Relaxed point defects in Al5Ge (Cmmm)

Each is one defect in a periodic cell, named by the atoms that it adds and removes. Nearby atoms may have rearranged, and its site needn't be the most stable one. Unless it was free, the lattice is the bulk crystal's, which may come from another functional.

One interstitial N atom (Al60Ge12N), relaxed in r2SCAN with the lattice free:
73
Lattice="5.9744 -6.1073 8.0631 5.9892 6.1222 -8.0631 0.0297 24.459 -16.1261" pbc="T T T"
Al 6.014 28.494 -22.181
Al 6.015 26.535 -20.162
Ge 5.983 24.506 -18.069
Al 6.01 18.355 -16.121
Al 4.011 20.426 -16.125
Al 8.008 20.418 -16.103
Al 6.001 22.394 -16.103
Al 7.999 24.457 -16.121
Al 6.014 16.276 -14.124
Ge 4.028 18.381 -14.097
Ge 7.994 18.366 -14.097
Al 2.02 20.425 -14.118
Al 6.006 20.431 -14.114
Al 9.993 20.421 -14.11
Al 4.016 22.391 -14.11
Al 8.003 22.381 -14.114
Al 6.012 14.298 -12.09
Al 4.042 16.275 -12.092
Al 7.982 16.284 -12.09
Al 6.001 18.343 -12.093
Al 9.983 18.339 -12.086
Al 2.038 18.38 -12.056
Al 4.023 20.427 -12.11
Al 7.998 20.412 -12.113
Ge 6.012 12.215 -10.067
Al 4.023 14.302 -10.067
Al 7.992 14.319 -10.083
Al 6.002 16.264 -10.083
Al 9.97 16.281 -10.067
Ge 4.015 18.323 -10.06
Ge 7.982 18.368 -10.067
Al 2.013 16.261 -10.038
Al 5.978 10.155 -8.144
Al 7.989 12.247 -8.085
Al 6.006 14.302 -8.065
Al 4.008 16.264 -8.062
Al 7.988 16.281 -8.065
Al 6.004 18.335 -8.085
Al 4.023 12.224 -8.045
Al 5.908 8.124 -6.166
Al 8.071 10.229 -6.166
Al 1.991 8.184 -6.061
Al 10.03 8.203 -6.081
Al 3.948 10.15 -6.081
Ge 3.976 6.079 -6.034
Ge 7.961 6.075 -6.006
Ge 6.018 12.278 -6.006
N 6.989 9.176 -5.096
Al 3.981 4.033 -4.046
Al 7.978 4.048 -4.036
Al 2.004 6.117 -4.03
Al 5.966 6.081 -3.993
Al 9.985 6.136 -4.022
Al 8.014 8.12 -3.952
Al 3.963 8.185 -4.029
Al 5.965 10.233 -3.952
Al 2.008 4.039 -2.068
Al 3.995 2.083 -2.044
Al 7.975 2.088 -2.033
Al 5.989 4.035 -2.033
Al 9.969 4.041 -2.044
Ge 3.99 6.137 -1.997
Al 5.992 8.199 -1.975
Ge 8.01 6.077 -1.943
Al 2.012 2.076 -0.081
Al 3.966 0.007 0.018
Al 5.99 2.082 -0.004
Al 9.938 2.073 -0.043
Al 7.974 4.041 -0.004
Al 4.026 4.051 -0.043
Ge 5.985 -0.013 2.029
Al 5.981 -2.059 4.014
Al 5.967 -4.037 5.995
